Relaxed point defects in AgInHg2Se4 (I-42m)

Each is one defect in a periodic cell, named by the atoms that it adds and removes. Nearby atoms may have rearranged, and its site needn't be the most stable one. Unless it was free, the lattice is the bulk crystal's, which may come from another functional.

Ag in place of one Se atom (Ag7Hg12In6Se23, charge +1), relaxed in r2SCAN+rVV10:
48
Lattice="3.0646 -9.1937 -6.0254 3.0646 9.1937 -6.0254 9.1937 -3.0646 6.0254" pbc="T T T"
Hg 6.199 -3.209 -8.976
Hg 6.001 3.243 -8.912
Se 7.631 -1.432 -7.57
Se 4.619 1.493 -7.535
Se 4.67 -4.669 -7.383
Ag 3.134 -3.025 -6.072
Ag 9.144 -3.003 -6.111
In 6.147 0.027 -6
Ag 9.19 3.052 -6.011
In 6.134 6.131 -6.001
In 5.948 -6.36 -5.786
Se 7.617 -4.635 -4.683
Se 4.635 -1.511 -4.565
Se 10.699 -1.5 -4.6
Se 4.64 4.556 -4.582
Ag 4.205 -7.974 -4.482
Se 13.802 -4.665 -4.456
Se 7.642 1.554 -4.535
Hg 9.204 -6.035 -3.097
Hg 6.221 -3.081 -3.071
Hg 12.181 -3.052 -3.06
Hg 6.268 -9.186 -2.998
Hg 9.198 0.034 -2.989
Hg 3.17 0.085 -3.032
Hg 6.133 3.066 -2.919
Se 10.758 -10.621 -1.494
Se 7.715 -7.606 -1.475
Se 4.631 -4.552 -1.464
Se 10.727 -4.587 -1.463
Se 1.625 -1.508 -1.48
Se 7.685 -1.541 -1.472
Se 10.752 1.569 -1.467
Se 4.56 1.577 -1.375
Se 7.705 4.623 -1.437
Ag 11.931 5.821 -0.293
In 9.188 -9.188 0
In 9.21 -3.052 -0.011
Ag 6.172 0.024 -0.032
Ag 12.273 -0.019 -0.034
In 9.218 3.072 0.008
Se 10.745 -7.623 1.403
Se 7.679 -4.577 1.443
Se 4.631 -1.53 1.438
Se 10.743 -1.541 1.445
Se 7.688 1.553 1.455
Hg 9.218 -6.084 3.012
Hg 6.179 -3.057 3.03
Hg 9.313 0.105 2.974

Ag in place of one Se atom (Ag7Hg12In6Se23, charge +3), relaxed in r2SCAN+rVV10:
48
Lattice="3.0646 -9.1937 -6.0254 3.0646 9.1937 -6.0254 9.1937 -3.0646 6.0254" pbc="T T T"
Hg 5.993 -3.242 -9.25
Hg 9.452 -0.523 -8.589
Hg 5.666 3.279 -8.556
Se 7.389 -1.633 -7.559
Se 4.496 -4.627 -7.5
Se 4.448 1.325 -7.528
In 6.523 -5.728 -6.474
Ag 9.261 -2.842 -6.238
In 6.092 0.015 -6.022
Ag 8.943 3.125 -6.017
In 12.32 -0.04 -5.87
In 6.081 6.16 -5.893
Se 7.871 -4.574 -4.646
Se 13.688 -4.647 -4.576
Se 4.503 -1.464 -4.603
Se 7.689 1.408 -4.575
Se 4.606 4.488 -4.596
Se 10.67 -1.504 -4.546
Hg 6.246 -2.75 -3.259
Hg 12.042 -3.213 -3.12
Hg 6.243 2.997 -3.091
Hg 2.9 0.007 -3.019
Hg 9.241 6.051 -3
Hg 9.485 -6.467 -2.92
Hg 9.225 -0.007 -2.883
Ag 6.757 -5.503 -2.538
Se 4.494 -4.429 -1.56
Se 4.571 1.5 -1.568
Se 10.66 -10.636 -1.501
Se 10.733 1.574 -1.451
Se 7.615 4.584 -1.485
Se 10.641 -4.656 -1.429
Se 1.546 -1.568 -1.425
Se 7.626 -1.535 -1.421
Se 7.635 -7.76 -1.349
Ag 11.855 5.82 -0.385
Ag 12.264 -0.032 -0.093
Ag 12.248 -6.11 0.012
In 9.098 -3.128 0.002
Ag 6.03 0.02 -0.041
In 9.13 3.048 -0.047
Se 10.711 -1.595 1.338
Se 7.598 -4.674 1.426
Se 7.711 1.39 1.366
Se 10.77 -7.65 1.49
Se 4.626 -1.543 1.484
Hg 9.274 -0.14 2.936
Hg 9.178 -6.104 2.995

Ag in place of one Se atom (Ag7Hg12In6Se23, charge -1), relaxed in r2SCAN+rVV10:
48
Lattice="3.0646 -9.1937 -6.0254 3.0646 9.1937 -6.0254 9.1937 -3.0646 6.0254" pbc="T T T"
Hg 6.421 1.418 -9.756
Hg 6.007 -3.131 -9.092
Hg 9.263 -0.011 -8.569
Se 7.506 -1.553 -7.452
Se 4.669 1.655 -7.488
Se 4.654 -4.531 -7.302
Ag 15.001 -3.1 -6.092
Ag 9.192 -2.984 -6.027
In 6.006 0.048 -5.978
In 6.07 -6.288 -5.778
Ag 5.448 -8.87 -5.3
Se 7.801 1.5 -4.744
Se 7.63 -4.47 -4.559
Se 10.776 -1.502 -4.553
Se 4.62 4.69 -4.593
Se 13.593 -4.62 -4.508
Se 4.596 -1.533 -4.508
Hg 6.293 3.05 -3.248
Hg 9.209 -5.98 -3.116
Hg 9.217 0.014 -3.001
Hg 3.245 0.153 -2.983
Hg 9.22 6.257 -2.854
Hg 6.117 -3.12 -2.819
Hg 12.212 -2.975 -2.793
Se 4.28 -4.628 -1.733
Se 4.725 1.792 -1.566
Se 10.715 1.655 -1.494
Se 7.621 4.64 -1.502
Se 10.704 -10.473 -1.442
Se 7.732 -7.487 -1.362
Se 7.639 -1.437 -1.412
Se 1.541 -1.339 -1.428
Se 10.684 -4.594 -1.338
Ag 5.961 -5.812 -0.174
In 3.06 -3.059 -0.111
In 9.187 -2.955 0.029
Ag 5.95 0.087 -0.011
Ag 12.25 0.076 -0.014
In 9.095 3.064 -0.033
In 9.25 -9.005 0.187
Ag 12.117 -6.223 0.197
Se 7.575 -4.446 1.454
Se 4.442 -1.465 1.492
Se 10.732 -1.465 1.489
Se 7.626 1.527 1.472
Se 10.847 -7.817 1.812
Hg 9.185 -6.058 2.825
Hg 9.356 0.207 3.057

Ag in place of one Se atom (Ag7Hg12In6Se23, charge -3), relaxed in r2SCAN+rVV10:
48
Lattice="3.0646 -9.1937 -6.0254 3.0646 9.1937 -6.0254 9.1937 -3.0646 6.0254" pbc="T T T"
Hg 5.889 1.752 -10.153
Hg 6.227 -3.07 -8.79
Se 7.766 -1.302 -7.662
Se 4.65 -4.633 -7.378
Se 4.637 1.53 -7.422
Ag 9.069 -2.906 -6.08
In 6.139 -0.08 -6.053
Ag 3.088 3.134 -6.058
In 6.027 -6.483 -5.897
Ag 5.268 -8.864 -4.872
Se 7.662 -4.62 -4.651
Se 7.812 1.452 -4.688
Se 10.853 -1.594 -4.576
Se 4.608 4.719 -4.594
Se 13.687 -4.762 -4.467
Se 4.654 -1.591 -4.534
Hg 6.272 3.084 -3.289
Hg 9.023 -6.128 -2.964
Hg 9.316 -0.045 -3.039
Hg 3.264 0.094 -2.988
Hg 6.155 -3.241 -2.938
Hg 8.859 6.47 -2.92
Hg 12.264 -3.105 -2.826
Hg 5.216 -7.306 -2.534
Se 4.819 1.67 -1.601
Se 10.724 -10.66 -1.538
Se 4.481 -4.596 -1.452
Se 7.726 -1.562 -1.488
Se 10.73 1.638 -1.507
Se 7.606 4.613 -1.473
Se 7.818 -7.833 -1.374
Se 10.686 -4.683 -1.358
Se 1.566 -1.382 -1.439
Ag 11.98 5.959 -0.082
Ag 6.338 -6.029 -0.047
In 9.21 -3.056 0.044
In 3.141 -2.98 -0.018
Ag 6.111 -0.051 -0.046
In 9.116 3.044 -0.022
In 9.409 -9.108 0.177
Ag 12.169 -6.278 0.162
Se 10.768 -1.521 1.462
Se 4.326 -1.244 1.486
Se 7.611 1.532 1.466
Se 7.575 -4.373 1.571
Se 10.87 -7.788 1.853
Hg 9.243 -5.959 2.905
Hg 9.287 0.115 2.997

Ag in place of one Se atom (Ag7Hg12In6Se23, charge -2, atomic moments summing to 0.7 μB), relaxed in r2SCAN+rVV10:
48
Lattice="3.0646 -9.1937 -6.0254 3.0646 9.1937 -6.0254 9.1937 -3.0646 6.0254" pbc="T T T"
Hg 5.866 1.723 -9.976
Hg 6.146 -3.102 -8.765
Se 7.705 -1.231 -7.772
Se 4.554 1.559 -7.458
Se 4.685 -4.762 -7.324
Ag 9.091 -2.807 -6.212
In 6.104 -0.026 -6.117
Ag 3.059 9.146 -5.993
In 6.125 -6.528 -5.829
Se 7.76 -4.556 -4.722
Se 7.701 1.491 -4.673
Se 4.663 -1.601 -4.615
Se 10.804 -1.571 -4.603
Se 4.557 4.678 -4.556
Se 13.733 -4.75 -4.515
Ag 5.228 -9.005 -4.17
Hg 6.198 3.092 -3.166
Hg 9.256 -0.024 -3.084
Hg 5.41 -6.509 -2.966
Hg 9.048 -6.111 -2.959
Hg 6.234 -3.149 -3.017
Hg 3.224 -0.003 -3.038
Hg 12.25 -3.145 -2.93
Se 10.746 -10.706 -1.455
Se 7.701 -7.88 -1.527
Se 7.742 -1.537 -1.463
Se 1.542 -1.442 -1.474
Se 4.757 1.522 -1.527
Se 10.682 1.617 -1.52
Se 7.619 4.628 -1.474
Se 10.715 -4.69 -1.381
Se 4.559 -4.409 -1.359
Ag 6.266 -6.142 -0.124
In 9.228 -3.073 0.021
Ag 12.203 0.089 -0.018
In 9.104 3.042 -0.009
In 9.297 -9.097 0.076
Ag 12.2 -6.319 0.101
In 3.052 -2.918 0.097
Ag 6.114 -0.127 0.053
Se 7.62 -4.511 1.487
Se 10.761 -1.549 1.473
Se 7.628 1.517 1.493
Se 4.354 -1.286 1.608
Se 10.845 -7.847 1.735
Hg 9.252 -6.076 2.924
Hg 6.014 -2.894 3.028
Hg 9.247 0.054 3.026

Ag in place of one In atom (Ag7Hg12In5Se24, charge -2), relaxed in r2SCAN+rVV10:
48
Lattice="3.0646 -9.1937 -6.0254 3.0646 9.1937 -6.0254 9.1937 -3.0646 6.0254" pbc="T T T"
Ag 6.084 0.03 -11.957
Hg 6.284 -3.035 -9.028
Hg 9.147 -0.145 -9.049
Hg 6.001 3.017 -9.018
Se 4.626 -4.579 -7.51
Se 7.652 -1.513 -7.46
Se 4.593 1.536 -7.448
In 6.12 -6.122 -6.033
Ag 9.142 -3.082 -6.046
Ag 3.071 -3.049 -6.031
Ag 6.126 0.008 -6.023
In 12.195 0.009 -6.042
Ag 9.239 3.056 -5.978
In 6.136 6.073 -6.025
Se 4.592 -1.523 -4.605
Se 10.678 -1.511 -4.593
Se 7.668 1.524 -4.611
Se 4.633 4.547 -4.567
Se 4.624 -7.623 -4.542
Se 7.612 -4.596 -4.546
Se 13.759 -4.624 -4.499
Hg 9.183 -6.1 -3.006
Hg 5.976 -3.024 -3.027
Hg 12.293 -2.909 -3.002
Hg 3.121 -0.146 -2.999
Hg 9.137 0.094 -3.045
Hg 6.263 3.001 -3.039
Hg 12.289 3.045 -2.979
Se 10.703 -10.7 -1.453
Se 7.641 -7.685 -1.521
Se 4.576 -4.65 -1.457
Se 10.732 -4.556 -1.494
Se 7.691 -1.578 -1.498
Se 4.563 1.571 -1.493
Se 1.509 -1.543 -1.377
Se 10.712 1.55 -1.431
Se 7.688 4.601 -1.433
Ag 6.167 0.033 -0.082
In 9.218 -3.052 -0.011
Ag 12.237 -0.03 -0.001
In 9.213 3.085 0.024
Se 10.686 -7.658 1.408
Se 4.631 -1.551 1.384
Se 7.712 -4.576 1.472
Se 10.73 -1.578 1.503
Se 7.672 1.547 1.458
Hg 6.123 -3.063 3.005
Hg 9.225 0.004 3.018

Ag in place of one In atom (Ag7Hg12In5Se24, charge -1, atomic moments summing to 0.8 μB), relaxed in r2SCAN+rVV10:
48
Lattice="3.0646 -9.1937 -6.0254 3.0646 9.1937 -6.0254 9.1937 -3.0646 6.0254" pbc="T T T"
Ag 6.089 0.032 -11.973
Hg 9.163 -0.12 -9.066
Hg 6.258 -3.042 -9.028
Hg 6.022 3.022 -9.029
Se 4.623 -4.575 -7.504
Se 7.636 -1.482 -7.473
Se 4.614 1.508 -7.458
Ag 9.135 -3.062 -6.058
In 6.125 -6.117 -6.032
Ag 6.127 0.008 -6.007
In 12.211 0.008 -6.042
In 6.134 6.082 -6.021
Se 7.62 -4.579 -4.552
Se 4.585 -1.52 -4.602
Se 10.681 -1.511 -4.589
Se 7.681 1.528 -4.604
Se 4.628 4.548 -4.563
Se 4.622 -7.624 -4.547
Se 13.765 -4.617 -4.509
Hg 9.186 -6.105 -3.011
Hg 5.985 -3.027 -3.026
Hg 12.278 -2.944 -3.003
Hg 3.111 -0.137 -2.99
Hg 9.135 0.075 -3.028
Hg 6.246 2.993 -3.031
Hg 12.287 3.057 -2.98
Se 10.71 -10.699 -1.456
Se 7.648 -7.682 -1.515
Se 4.574 -4.644 -1.456
Se 10.726 -4.565 -1.485
Se 7.687 -1.583 -1.492
Se 4.563 1.566 -1.487
Se 1.51 -1.542 -1.379
Se 10.724 1.538 -1.431
Se 7.676 4.61 -1.439
Ag 6.163 0.025 -0.083
Ag 6.168 -6.139 0.025
Ag 12.258 -6.113 -0.004
In 9.214 -3.056 0.003
Ag 12.249 -0.044 -0.007
In 9.206 3.081 0.027
Se 10.694 -7.661 1.425
Se 4.629 -1.548 1.394
Se 7.7 -4.587 1.47
Se 10.737 -1.574 1.501
Se 7.665 1.541 1.454
Hg 6.133 -3.059 3.004
Hg 9.221 0.011 3.019

Hg in place of one Se atom (Ag6Hg13In6Se23, charge +2), relaxed in r2SCAN+rVV10:
48
Lattice="3.0646 -9.1937 -6.0254 3.0646 9.1937 -6.0254 9.1937 -3.0646 6.0254" pbc="T T T"
Hg 6.126 -3.148 -9.117
Hg 9.445 -0.322 -8.753
Hg 5.793 3.293 -8.759
Se 4.571 -4.608 -7.491
Se 7.548 -1.546 -7.499
Se 4.551 1.436 -7.485
In 6.319 -5.962 -6.217
Ag 3.106 -3.011 -6.036
Ag 9.153 -3.035 -6.045
In 6.139 0.031 -5.973
In 12.256 0.018 -5.989
Ag 9.193 3.052 -6.033
In 6.139 6.125 -5.982
Hg 4.538 -7.738 -4.566
Se 4.607 -1.505 -4.561
Se 10.699 -1.501 -4.59
Se 7.689 1.525 -4.556
Se 4.637 4.554 -4.573
Se 7.657 -4.596 -4.528
Se 13.754 -4.622 -4.515
Hg 9.261 -6.15 -3.05
Hg 12.144 -3.082 -3.061
Hg 3.048 0.029 -3.062
Hg 6.109 -3.026 -3.009
Hg 9.213 0.012 -2.97
Hg 6.217 3.073 -3.003
Se 10.735 -10.633 -1.463
Se 7.691 -7.643 -1.468
Se 4.595 -4.587 -1.458
Se 10.705 -4.607 -1.454
Se 7.674 -1.545 -1.472
Se 4.613 1.512 -1.487
Se 10.75 1.568 -1.469
Se 1.607 -1.518 -1.44
Se 7.678 4.636 -1.445
Ag 12.02 5.916 -0.217
In 9.184 -3.07 -0.019
Ag 6.186 0.02 -0.029
Ag 12.266 0.006 -0.023
In 9.203 3.076 -0.029
Se 10.739 -7.61 1.428
Se 7.661 -4.591 1.437
Se 4.648 -1.528 1.432
Se 10.728 -1.544 1.41
Se 7.696 1.543 1.426
Hg 9.23 -0.01 2.931
Hg 9.19 -6.059 3.027
Hg 6.197 -3.077 3.034

Hg in place of one In atom (Ag6Hg13In5Se24, charge -1), relaxed in r2SCAN+rVV10:
48
Lattice="3.0646 -9.1937 -6.0254 3.0646 9.1937 -6.0254 9.1937 -3.0646 6.0254" pbc="T T T"
Ag 6.109 0.014 -12.012
Hg 9.175 -0.058 -9.051
Hg 6.185 -3.042 -9.042
Hg 6.08 3.032 -9.021
Se 4.61 -4.588 -7.499
Se 7.692 -1.557 -7.511
Se 4.55 1.564 -7.5
In 6.123 -6.116 -6.034
Ag 9.171 -3.086 -6.023
Hg 6.124 0 -6.036
In 12.226 0 -6.034
Ag 3.056 3.069 -6.005
In 6.131 6.094 -6.026
Se 4.614 -7.635 -4.566
Se 7.632 -4.606 -4.551
Se 4.561 -1.565 -4.554
Se 10.699 -1.516 -4.585
Se 7.693 1.557 -4.556
Se 4.622 4.58 -4.557
Se 13.762 -4.615 -4.55
Hg 9.19 -6.125 -3.009
Hg 6.074 -3.038 -3.011
Hg 12.268 -3.001 -3.02
Hg 3.089 -0.068 -3.004
Hg 9.176 0.048 -3.024
Hg 6.188 3.028 -3.018
Hg 12.279 3.055 -2.998
Se 10.707 -10.708 -1.459
Se 7.654 -7.677 -1.487
Se 4.583 -4.617 -1.461
Se 10.722 -4.574 -1.48
Se 7.688 -1.553 -1.471
Se 4.569 1.557 -1.47
Se 1.526 -1.546 -1.415
Se 10.72 1.549 -1.443
Se 7.679 4.596 -1.448
Ag 6.157 -6.118 0.024
Ag 12.24 -6.134 -0.001
In 9.211 -3.058 -0.006
Ag 6.142 0.014 -0.033
In 9.196 3.069 0
Se 10.696 -7.677 1.439
Se 4.608 -1.55 1.418
Se 7.698 -4.576 1.467
Se 10.725 -1.559 1.482
Se 7.672 1.541 1.456
Hg 6.123 -3.064 3.008
Hg 9.211 -0.001 3.017

In in place of one Se atom (Ag6Hg12In7Se23, charge +1), loosely relaxed in r2SCAN+rVV10:
48
Lattice="3.0646 -9.1937 -6.0254 3.0646 9.1937 -6.0254 9.1937 -3.0646 6.0254" pbc="T T T"
Hg 6.127 -3.239 -9.115
Hg 5.855 2.594 -8.956
Hg 9.481 -0.285 -8.673
Se 7.469 -1.452 -7.567
Se 4.733 -4.58 -7.33
Se 4.309 1.517 -7.115
In 6.346 -6.341 -6.124
Ag 9.099 -2.856 -6.08
Ag 3.033 -3.105 -5.939
In 6.068 0.032 -5.915
In 12.263 0.134 -5.878
In 4.428 -7.813 -4.676
Se 7.7 -4.592 -4.668
Se 7.824 1.482 -4.674
Se 4.709 4.608 -4.6
Se 13.707 -4.643 -4.453
Se 4.674 -1.628 -4.504
Se 10.771 -1.531 -4.548
Hg 6.484 3.168 -3.177
Hg 9.243 -6.033 -3.1
Hg 3.267 0.122 -3.14
Hg 9.233 -0.031 -2.959
Hg 6.222 -3.219 -2.94
Hg 12.24 -3.033 -2.888
Se 4.886 1.615 -1.687
Se 4.406 -4.622 -1.612
Se 10.686 1.695 -1.51
Se 10.785 -10.504 -1.37
Se 7.718 -7.572 -1.44
Se 10.713 -4.64 -1.387
Se 7.684 -1.567 -1.45
Se 1.687 -1.312 -1.373
Se 7.678 4.755 -1.427
Ag 11.922 5.882 -0.211
Ag 6.07 -5.939 -0.119
In 9.209 -3.057 0.03
In 3.128 -3.032 -0.019
Ag 6.135 0.028 -0.04
In 9.12 3.115 -0.005
Ag 11.996 0.242 0.179
Se 7.659 -4.569 1.48
Se 4.661 -1.503 1.479
Se 7.679 1.526 1.458
Se 10.654 -1.533 1.558
Se 10.756 -7.65 1.666
Hg 9.305 -5.915 3.111
Hg 6.3 -2.994 3.113
Hg 9.34 0.226 3.067

In in place of one Se atom (Ag6Hg12In7Se23, charge +3), relaxed in r2SCAN+rVV10:
48
Lattice="3.0646 -9.1937 -6.0254 3.0646 9.1937 -6.0254 9.1937 -3.0646 6.0254" pbc="T T T"
In 6.791 0.632 -9.798
Hg 6.008 -3.302 -9.286
Hg 9.596 -0.374 -8.575
Hg 5.733 3.545 -8.586
Se 4.67 1.293 -7.712
Se 7.468 -1.57 -7.612
Se 4.575 -4.62 -7.469
In 6.596 -5.715 -6.388
Ag 3.263 3.004 -6.267
Ag 9.069 -3.091 -6.104
Ag 3.176 -2.984 -6.009
In 6.152 -0.004 -5.947
Se 10.644 -1.454 -4.723
Se 7.734 1.536 -4.642
Se 4.664 4.52 -4.647
Se 13.633 -4.639 -4.508
Se 4.557 -1.421 -4.514
Se 7.65 -4.527 -4.422
Hg 9.313 -6.156 -3.104
Hg 11.836 -3.093 -3.137
Hg 6.267 3.032 -3.064
Hg 6.033 -2.903 -2.962
Hg 9.225 0.048 -3.004
Hg 2.965 0.164 -3.028
Se 10.802 -10.626 -1.462
Se 7.711 -1.503 -1.487
Se 4.673 1.523 -1.488
Se 10.803 1.554 -1.51
Se 7.67 4.629 -1.483
Se 7.774 -7.608 -1.44
Se 10.702 -4.642 -1.406
Se 4.647 -4.522 -1.366
Se 1.623 -1.488 -1.441
Ag 11.977 5.85 -0.22
In 9.188 3.025 -0.113
In 9.28 -9.154 0.042
Ag 6.226 -6.106 0.001
In 9.199 -3.032 -0.022
Ag 6.213 0.006 0.002
In 3.095 -2.991 0.087
Se 10.813 -1.462 1.288
Se 10.772 -7.563 1.442
Se 7.742 1.521 1.428
Se 7.683 -4.52 1.455
Se 4.667 -1.485 1.479
Hg 9.301 -0.059 2.899
Hg 9.198 -6.005 3.009
Hg 6.21 -3.038 3.071

In in place of one Se atom (Ag6Hg12In7Se23, charge -1), relaxed in r2SCAN+rVV10:
48
Lattice="3.0646 -9.1937 -6.0254 3.0646 9.1937 -6.0254 9.1937 -3.0646 6.0254" pbc="T T T"
Hg 5.592 2.342 -9.251
Hg 6.443 -2.778 -9.079
Se 4.744 -4.326 -7.637
Se 7.801 -1.538 -7.246
Se 4.38 1.432 -7.057
In 6.11 -6.106 -6.291
Ag 3.086 -3.145 -5.981
Ag 9.351 -3.162 -5.855
In 6.141 -0.1 -5.904
In 4.368 -7.691 -4.945
Se 7.632 -4.694 -4.627
Se 7.759 1.511 -4.626
Se 4.671 4.68 -4.586
Se 13.744 -4.592 -4.518
Se 4.646 -1.643 -4.458
Se 10.856 -1.505 -4.493
Hg 5.823 -9.118 -3.242
Hg 3.269 0.122 -3.081
Hg 6.336 3.173 -3.136
Hg 9.216 -0.009 -3
Hg 9.016 -6.204 -2.945
Hg 6.135 -3.324 -2.891
Hg 12.257 -3.073 -2.843
Se 4.359 -4.821 -1.678
Se 4.798 1.648 -1.571
Se 7.602 -7.827 -1.472
Se 7.688 -1.612 -1.504
Se 10.739 1.617 -1.466
Se 7.798 4.667 -1.472
Se 10.807 -10.462 -1.43
Se 10.668 -4.693 -1.441
Se 1.739 -1.394 -1.349
Ag 11.892 5.85 -0.398
Ag 6.13 -6.048 -0.183
In 3.262 -3.159 -0.056
In 9.194 -3.112 -0.004
Ag 6.099 -0.075 -0.039
In 9.173 3.048 0.022
In 9.232 -9.012 0.132
Ag 12.059 0.158 0.246
Se 7.627 -4.597 1.447
Se 7.59 1.556 1.413
Se 4.638 -1.601 1.459
Se 10.71 -7.544 1.648
Se 10.612 -1.591 1.571
Hg 6.291 -2.895 3.045
Hg 9.307 0.299 2.977
Hg 9.258 -5.876 3.127

In in place of one Se atom (Ag6Hg12In7Se23, charge +2, atomic moments summing to 0.6 μB), loosely relaxed in r2SCAN+rVV10:
48
Lattice="3.0646 -9.1937 -6.0254 3.0646 9.1937 -6.0254 9.1937 -3.0646 6.0254" pbc="T T T"
Hg 6.166 -3.239 -9.167
Hg 9.522 -0.317 -8.619
Hg 5.761 3.198 -8.633
Se 7.488 -1.478 -7.569
Se 4.679 -4.559 -7.419
Se 4.456 1.407 -7.355
Ag 9.102 -2.925 -6.107
In 6.189 -6.194 -6.037
Ag 3.101 -3.044 -6.008
In 6.138 0.024 -5.91
Se 7.691 -4.592 -4.624
Se 10.715 -1.488 -4.597
Se 7.746 1.524 -4.568
Se 4.708 4.545 -4.613
In 4.169 -7.9 -4.51
Se 13.731 -4.656 -4.477
Se 4.636 -1.554 -4.521
Hg 9.286 -6.05 -3.106
Hg 3.218 0.124 -3.073
Hg 6.237 -3.076 -3.029
Hg 12.116 -3.078 -3.045
Hg 6.344 3.133 -3.015
Hg 9.245 0.011 -2.938
Se 4.594 -4.557 -1.484
Se 4.713 1.617 -1.514
Se 10.765 1.622 -1.473
Se 10.815 -10.535 -1.416
Se 7.76 -7.59 -1.445
Se 10.718 -4.613 -1.409
Se 7.689 -1.534 -1.448
Se 1.684 -1.4 -1.396
Se 7.711 4.717 -1.414
Ag 11.916 5.838 -0.274
Ag 6.14 -6.086 -0.023
In 9.2 -3.052 0.013
Ag 6.144 0.02 -0.047
Ag 12.178 0.046 0.05
In 9.174 3.074 -0.022
In 9.23 -9.116 0.097
In 3.125 -3.024 0.051
Se 7.681 1.528 1.43
Se 10.781 -7.601 1.543
Se 7.676 -4.574 1.472
Se 4.668 -1.495 1.496
Se 10.709 -1.544 1.492
Hg 9.341 0.169 2.968
Hg 9.253 -5.955 3.1
Hg 6.287 -3.018 3.095

In in place of one Ag atom (Ag5Hg12In7Se24, charge +2), loosely relaxed in r2SCAN+rVV10:
48
Lattice="3.0646 -9.1937 -6.0254 3.0646 9.1937 -6.0254 9.1937 -3.0646 6.0254" pbc="T T T"
Hg 6.246 -3.115 -8.993
Hg 9.263 -0.122 -8.963
Hg 6.019 3.125 -8.978
Se 4.591 -4.56 -7.48
Se 4.601 1.514 -7.465
Se 7.633 -1.512 -7.443
In 6.104 -6.128 -6.076
Ag 9.116 -3.102 -5.975
In 6.106 0.002 -5.981
In 12.252 -0.001 -5.996
Ag 3.064 3.045 -6.007
In 6.136 6.133 -5.982
Se 13.806 -4.571 -4.551
Se 10.694 -1.524 -4.606
Se 7.662 1.54 -4.587
Se 4.608 4.584 -4.577
Se 4.574 -7.684 -4.544
Se 7.585 -4.652 -4.547
Se 4.582 -1.533 -4.545
Hg 12.136 3.012 -3.069
Hg 9.148 6.004 -3.061
Hg 9.188 -6.124 -3.03
Hg 6.133 -3.053 -2.997
Hg 12.178 -2.945 -2.976
Hg 9.164 0.009 -3.025
Hg 3.146 0.1 -3.048
Hg 6.156 3.042 -3.016
Se 10.753 -10.737 -1.493
Se 7.692 -7.691 -1.477
Se 4.553 -4.566 -1.469
Se 10.732 -4.596 -1.501
Se 1.509 -1.513 -1.478
Se 7.666 -1.53 -1.466
Se 4.614 1.543 -1.424
Se 10.721 1.513 -1.45
Se 7.634 4.609 -1.429
Ag 6.12 -6.134 -0.054
In 9.2 -3.074 -0.059
In 9.2 3.071 -0.053
In 12.256 -12.255 0.001
Ag 12.246 -6.091 0.005
Ag 6.193 0.026 0.028
Se 10.714 -7.641 1.441
Se 7.667 -4.594 1.396
Se 10.713 -1.575 1.433
Se 4.633 -1.532 1.447
Se 7.713 1.576 1.468
Hg 9.322 0.062 2.931

In in place of one Hg atom (Ag6Hg11In7Se24, charge +1), loosely relaxed in r2SCAN+rVV10:
48
Lattice="3.0646 -9.1937 -6.0254 3.0646 9.1937 -6.0254 9.1937 -3.0646 6.0254" pbc="T T T"
Hg 6.109 -3.079 -9.041
Hg 9.266 -0.065 -8.97
Se 4.645 1.537 -7.561
Se 4.578 -4.6 -7.479
Se 7.639 -1.538 -7.487
Ag 3.071 -9.155 -5.998
In 6.123 -6.093 -6.034
Ag 3.06 -3.084 -5.975
Ag 9.188 -3.069 -6.017
In 6.157 0.007 -6.024
In 12.263 -0.04 -6.039
Ag 3.098 3.054 -6.047
Ag 9.156 3.068 -6.05
In 6.079 6.121 -6.017
Se 7.669 -4.626 -4.555
Se 13.795 -4.609 -4.583
Se 4.594 -1.491 -4.582
Se 10.714 -1.511 -4.565
Se 7.643 1.541 -4.56
Se 4.596 4.584 -4.553
Se 4.607 -7.618 -4.495
Hg 12.214 -3.11 -3.077
Hg 6.175 -3.018 -3.085
In 3.068 -6.131 -3.023
Hg 9.239 -6.141 -3.002
Hg 3.058 0.03 -3.014
Hg 9.165 0.004 -2.998
Hg 6.124 3.058 -2.973
Hg 9.198 6.104 -3.023
Hg 12.204 3.119 -2.95
Se 10.729 -10.723 -1.484
Se 4.538 -4.59 -1.532
Se 1.539 -1.513 -1.451
Se 10.716 1.522 -1.457
Se 7.672 4.595 -1.454
Se 7.692 -7.658 -1.438
Se 10.743 -4.594 -1.438
Se 7.648 -1.544 -1.447
Se 4.564 1.543 -1.433
In 9.195 -3.068 -0.012
Ag 6.122 0.01 0.016
In 9.196 3.061 -0.009
Se 7.665 -4.608 1.423
Se 4.582 -1.564 1.435
Se 10.729 -1.54 1.426
Se 7.677 1.538 1.448
Se 10.722 -7.713 1.527
Hg 9.213 -0.005 2.983
